Relaxed surfaces of ZnMgO2 (Pna21)

Miller indices refer to the conventional cell with roughly a = 5.6 Å, b = 6.5 Å, c = 5.1 Å. A slab's termination, or an adsorbate's site, needn't be the most stable one. Unless it was free, the lattice is the bulk crystal's, which may come from another functional.

A (320) slab (28 Mg, 56 O and 28 Zn atoms), relaxed in r2SCAN+rVV10:
112
Lattice="5.138 0 0 0 22.4669 0 0 0 24.0946" pbc="T T F"
O 4.516 0.374 7.182
O 1.944 2.268 7.168
O 4.509 6.125 7.161
O 1.941 8.044 7.159
O 4.522 11.827 7.199
O 1.959 13.736 7.188
O 4.531 17.277 7.193
O 1.964 19.146 7.181
Mg 2.632 0.514 7.253
Mg 0.071 13.589 7.307
Mg 2.641 17.375 7.314
Mg 0.079 19.04 7.34
Zn 0.104 2.09 7.399
Zn 2.669 6.338 7.376
Zn 0.1 7.834 7.356
Zn 2.679 12.016 7.44
Mg 2.557 3.29 8.675
O 4.524 3.287 8.744
Mg 5.131 5.145 8.709
O 1.96 5.161 8.748
Mg 2.564 9.008 8.712
Zn 5.124 10.839 8.74
O 4.528 8.962 8.773
O 1.968 10.862 8.811
Zn 5.121 16.41 8.824
Zn 2.552 20.088 8.772
O 4.542 20.088 8.811
Mg 5.127 21.948 8.79
O 1.961 21.971 8.772
O 4.544 14.531 8.859
Zn 2.561 14.564 8.853
O 1.969 16.427 8.853
O 1.98 2.374 10.346
O 4.554 6.133 10.336
Zn 2.562 0.492 10.39
O 4.549 0.462 10.401
Zn 5.136 2.344 10.384
Zn 2.566 6.148 10.374
O 1.973 8.037 10.355
Mg 5.13 8.016 10.397
O 4.534 11.744 10.443
Mg 2.562 11.738 10.467
O 1.967 13.609 10.488
Mg 5.13 13.613 10.493
Mg 2.561 17.331 10.481
O 4.533 17.313 10.498
O 1.977 19.197 10.456
Zn 5.135 19.188 10.471
Mg 2.561 3.317 11.958
O 4.533 3.311 11.987
O 1.977 5.189 11.981
Zn 5.131 5.191 11.964
Zn 2.557 8.927 12.028
O 4.542 8.921 12.023
Mg 2.562 20.16 12.047
O 1.965 22.028 12.025
Mg 5.131 22.036 12.047
O 1.973 10.807 12.072
Zn 5.126 10.802 12.066
Zn 2.562 14.537 12.131
O 4.546 14.54 12.113
O 1.964 16.417 12.107
Mg 5.13 16.412 12.136
O 4.534 20.168 12.07
Zn 2.566 0.54 13.624
O 4.546 0.531 13.639
O 1.964 2.415 13.597
Mg 5.13 2.397 13.613
Mg 2.561 6.115 13.601
O 4.536 6.12 13.606
Mg 5.131 7.99 13.628
O 1.965 7.985 13.651
Mg 2.562 11.712 13.698
O 4.542 11.692 13.739
Zn 5.135 13.58 13.721
Zn 2.567 17.384 13.711
O 4.549 17.354 13.748
Zn 5.131 19.236 13.705
O 1.981 19.266 13.694
O 1.985 13.595 13.759
O 4.538 3.301 15.242
O 1.975 5.198 15.235
Zn 5.13 5.164 15.242
Zn 2.552 3.318 15.271
O 4.537 8.866 15.284
O 1.959 10.766 15.321
O 4.529 14.568 15.347
Mg 2.558 20.247 15.304
O 4.53 20.224 15.322
O 1.973 22.107 15.283
Zn 5.121 22.107 15.322
Zn 2.555 8.89 15.355
Mg 5.133 10.721 15.383
Mg 2.562 14.583 15.386
O 1.955 16.441 15.351
Mg 5.126 16.438 15.42
Zn 0.11 7.713 16.655
Zn 2.669 11.894 16.738
Zn 0.1 13.39 16.718
Zn 2.673 17.639 16.696
Mg 2.648 0.689 16.754
Mg 0.072 2.353 16.781
Mg 2.64 6.14 16.787
Mg 0.063 19.215 16.842
O 4.533 0.583 16.913
O 1.962 2.452 16.901
O 4.528 5.992 16.907
O 1.953 7.902 16.896
O 4.51 11.684 16.936
O 1.94 13.603 16.934
O 4.513 17.46 16.927
O 1.947 19.355 16.912

A (210) slab (16 Mg, 32 O and 16 Zn atoms), relaxed in r2SCAN+rVV10 with the first 28 atoms held:
64
Lattice="5.138 0 0 0 14.1302 0 0 0 25.5227" pbc="T T F"
Zn 0.003 1.326 10.614
O 1.989 1.339 10.611
O 4.558 5.06 11.045
Zn 2.572 5.049 11.053
Mg 0.003 6.913 11.279
O 1.972 6.919 11.255
Mg 2.572 10.62 11.68
O 4.541 10.641 11.692
Mg 0.003 12.492 11.925
O 1.972 12.471 11.913
Mg 2.572 2.069 12.326
O 4.541 2.063 12.349
Zn 0.003 3.933 12.552
O 1.989 3.922 12.559
O 4.558 7.643 12.993
Zn 2.572 7.656 12.991
Zn 0.003 9.514 13.197
O 1.989 9.527 13.194
Zn 2.572 13.237 13.636
O 4.558 13.248 13.628
O 1.972 0.976 13.838
Mg 0.003 0.971 13.862
Mg 2.572 4.677 14.263
O 4.541 4.699 14.275
Mg 0.003 6.55 14.508
O 1.972 6.529 14.496
Mg 2.572 10.257 14.909
O 4.541 10.251 14.932
O 4.529 13.949 7.199
Mg 2.658 14.087 7.291
O 1.962 1.694 7.438
Zn 0.132 1.465 7.641
O 4.542 10.976 8.512
Mg 0.002 12.788 8.626
O 1.968 12.861 8.638
Zn 2.718 11.116 8.768
Mg 2.563 2.535 9.065
O 4.537 2.508 9.104
O 1.982 4.348 9.362
Mg 0.102 4.265 9.454
O 4.54 7.955 9.783
Mg 2.658 8.028 9.855
Zn 5.108 9.783 9.907
O 1.973 9.829 9.959
Zn 2.582 13.627 10.427
O 4.565 13.59 10.379
Zn 0.012 12.108 15.118
O 1.994 12.113 15.163
Zn 0.153 3.474 15.519
O 4.539 1.72 15.594
Zn 2.54 1.757 15.656
O 1.985 3.594 15.73
Zn 2.721 7.426 16.002
O 4.548 7.275 16.165
O 1.962 9.134 16.439
Mg 0 9.056 16.489
Mg 2.563 12.935 16.905
O 4.533 12.905 16.88
Mg 0.085 0.569 16.972
O 1.957 0.602 17.055
Zn 2.695 10.11 17.969
O 4.524 9.866 18.134
Zn 0.121 11.571 18.089
O 1.95 11.77 18.336

A (100) slab (12 Mg, 24 O and 12 Zn atoms), relaxed in r2SCAN+rVV10 with the first 24 atoms held:
48
Lattice="5.138 0 0 0 6.4794 0 0 0 29.3726" pbc="T T F"
Mg 0.003 0.81 10.947
O 1.972 0.795 10.928
Zn 0.003 4.05 10.926
O 1.989 4.063 10.929
Zn 2.572 0.811 12.813
O 4.558 0.824 12.811
Mg 2.572 4.05 12.793
O 4.541 4.035 12.812
O 1.972 2.444 13.744
Zn 0.003 5.669 13.743
O 1.989 5.656 13.746
Mg 0.003 2.43 13.763
Zn 2.572 2.429 15.63
O 4.558 2.416 15.627
Mg 2.572 5.67 15.609
O 4.541 5.684 15.629
Mg 0.003 0.81 16.58
O 1.972 0.795 16.561
Zn 0.003 4.05 16.559
O 1.989 4.063 16.562
Zn 2.572 0.811 18.446
O 4.558 0.824 18.443
Mg 2.572 4.05 18.426
O 4.541 4.035 18.445
O 4.566 0.826 7.239
O 4.552 4.042 7.217
Mg 2.681 4.071 7.315
Zn 2.747 0.824 7.537
Zn 5.126 5.659 8.043
Mg 0.019 2.446 8.078
O 1.98 2.469 8.117
O 1.984 5.664 8.124
Zn 2.6 2.437 10.044
O 4.567 2.419 9.992
Mg 2.585 5.662 10.012
O 4.547 5.68 10.012
Zn 0.031 5.676 19.329
Mg 0.016 2.422 19.36
O 1.978 2.44 19.36
O 1.998 5.659 19.38
O 4.553 2.424 21.249
Zn 2.557 2.419 21.329
Mg 2.588 5.686 21.295
O 4.549 5.709 21.256
Zn 0.178 4.064 21.836
Mg 0.112 0.831 22.058
O 1.997 4.065 22.134
O 1.983 0.802 22.155

A (120) slab (24 Mg, 48 O and 24 Zn atoms), relaxed in r2SCAN+rVV10 with the first 32 atoms held:
96
Lattice="5.138 0 0 0 12.9961 0 0 0 29.3268" pbc="T T F"
O 1.989 1.647 12.802
Zn 0.003 1.651 12.789
Mg 0.003 4.918 12.799
O 1.972 4.894 12.802
Mg 0.003 8.167 12.799
O 1.972 8.158 12.777
Zn 0.003 11.399 12.788
O 1.989 11.408 12.778
Mg 2.572 0.02 13.719
O 4.541 0.03 13.742
Mg 2.572 3.269 13.719
O 4.541 3.293 13.716
Zn 2.572 6.537 13.729
O 4.558 6.54 13.716
Zn 2.572 9.785 13.73
O 4.558 9.776 13.74
O 1.972 0.045 15.585
Mg 0.003 0.054 15.607
Zn 0.003 3.286 15.596
O 1.989 3.295 15.587
Zn 0.003 6.534 15.598
O 1.989 6.53 15.61
Mg 0.003 9.801 15.608
O 1.972 9.777 15.611
Zn 2.572 1.672 16.539
O 4.558 1.663 16.548
Mg 2.572 4.903 16.528
Mg 2.572 8.152 16.528
O 4.541 8.176 16.525
Zn 2.572 11.419 16.537
O 4.558 11.423 16.525
O 4.541 4.912 16.55
O 1.983 1.639 7.202
O 1.983 4.883 7.23
O 1.965 8.129 7.224
O 1.962 11.394 7.199
Mg 0.097 8.146 7.372
Mg 0.086 11.413 7.354
Zn 0.166 1.643 7.494
Zn 0.172 4.889 7.51
Zn 2.546 0.012 8.041
Mg 2.579 3.257 8.033
Mg 2.567 6.511 8.042
Zn 2.533 9.764 8.031
O 4.536 0.022 8.138
O 4.526 6.524 8.107
O 4.539 9.78 8.078
O 4.53 3.264 8.156
O 1.959 0.015 9.997
Mg 5.134 0.026 10.034
Mg 0.005 3.28 10.048
O 1.97 3.273 9.958
Zn 0.017 6.524 10.025
O 1.984 6.521 9.964
Zn 0.01 9.769 9.993
O 1.974 9.761 9.99
Zn 2.551 1.647 10.906
O 4.542 1.653 10.919
Zn 2.557 4.899 10.907
O 4.547 4.903 10.933
Mg 2.562 8.139 10.895
O 4.536 8.148 10.925
Mg 2.557 11.381 10.897
O 4.529 11.392 10.91
O 1.96 1.678 18.416
Mg 5.126 1.69 18.429
O 1.967 4.922 18.402
Mg 5.131 4.931 18.431
O 1.978 8.167 18.394
Zn 5.126 8.171 18.42
O 1.973 11.417 18.408
Zn 5.12 11.423 18.421
Mg 2.565 0.048 19.293
O 4.528 0.06 19.329
Zn 2.579 3.302 19.334
O 4.543 3.309 19.337
Zn 2.586 6.546 19.302
Mg 2.574 9.79 19.278
O 4.553 6.55 19.363
O 4.539 9.797 19.368
O 1.967 0.052 21.189
O 1.97 3.29 21.249
O 1.957 6.546 21.219
O 1.961 9.806 21.171
Zn 5.115 0.063 21.285
Zn 5.102 3.306 21.296
Mg 5.136 6.56 21.284
Mg 0.01 9.813 21.294
Zn 2.741 8.181 21.817
Zn 2.735 11.427 21.833
Mg 2.655 1.657 21.973
Mg 2.666 4.924 21.955
O 4.531 1.676 22.128
O 4.534 4.941 22.102
O 4.552 8.188 22.097
O 4.552 11.431 22.124

A (110) slab (20 Mg, 40 O and 20 Zn atoms), relaxed in r2SCAN+rVV10 with the first 32 atoms held:
80
Lattice="5.138 0 0 0 8.5856 0 0 0 34.88" pbc="T T F"
Mg 0.003 1.583 13.559
O 1.972 1.559 13.554
Mg 2.572 8.309 13.889
O 4.541 8.333 13.894
Mg 0.003 4.653 14.622
O 1.972 4.652 14.597
Zn 2.572 2.808 14.967
O 4.558 2.816 14.956
Zn 0.003 7.711 15.668
O 1.989 7.722 15.662
Zn 2.572 5.877 16.031
O 4.558 5.866 16.037
Zn 0.003 2.194 16.732
O 1.989 2.186 16.743
Mg 2.572 0.349 17.077
O 4.541 0.351 17.102
Mg 0.003 5.279 17.81
O 1.972 5.255 17.805
Mg 2.572 3.419 18.14
O 4.541 3.443 18.145
O 1.972 8.347 18.848
Mg 0.003 8.349 18.873
Zn 2.572 6.504 19.218
O 4.558 6.512 19.207
Zn 0.003 2.821 19.919
O 1.989 2.832 19.913
Zn 2.572 0.987 20.282
O 4.558 0.976 20.288
Zn 0.003 5.89 20.983
O 1.989 5.882 20.994
Mg 2.572 4.045 21.329
O 4.541 4.046 21.353
O 1.94 0.312 7.16
Zn 0.111 0.136 7.397
O 4.5 7.025 7.578
Zn 2.661 7.278 7.734
O 1.949 3.407 8.279
Mg 2.554 1.608 8.457
Zn 0.125 3.294 8.52
O 4.515 1.53 8.567
O 1.949 6.441 9.333
Mg 5.13 6.413 9.296
Mg 2.557 4.605 9.625
O 4.51 4.608 9.689
O 1.968 0.961 10.3
Mg 5.128 0.925 10.371
Zn 2.561 7.716 10.725
O 4.546 7.676 10.7
O 1.976 4.022 11.427
Zn 0.002 4.004 11.469
Zn 2.555 2.17 11.752
O 4.547 2.154 11.776
O 1.98 7.083 12.491
Zn 5.137 7.087 12.479
Mg 2.566 5.243 12.825
O 4.536 5.248 12.858
O 1.971 0.36 22.048
Mg 0 0.381 22.062
Mg 2.57 7.11 22.394
O 4.543 7.125 22.403
O 1.971 3.472 23.112
Mg 5.132 3.469 23.145
Zn 2.575 1.623 23.427
O 4.547 1.625 23.436
O 1.981 6.529 24.171
Zn 5.131 6.503 24.181
Zn 2.574 4.695 24.53
O 4.553 4.666 24.585
O 1.966 1.03 25.206
Zn 5.117 1.049 25.248
Mg 2.56 7.798 25.56
O 4.528 7.772 25.578
Mg 5.119 4.048 26.423
O 1.956 4.067 26.352
Mg 2.648 2.278 26.487
O 4.528 2.223 26.642
Mg 0.065 7.083 27.262
O 1.948 7.238 27.31
Zn 2.687 5.523 27.413
O 4.519 5.378 27.686
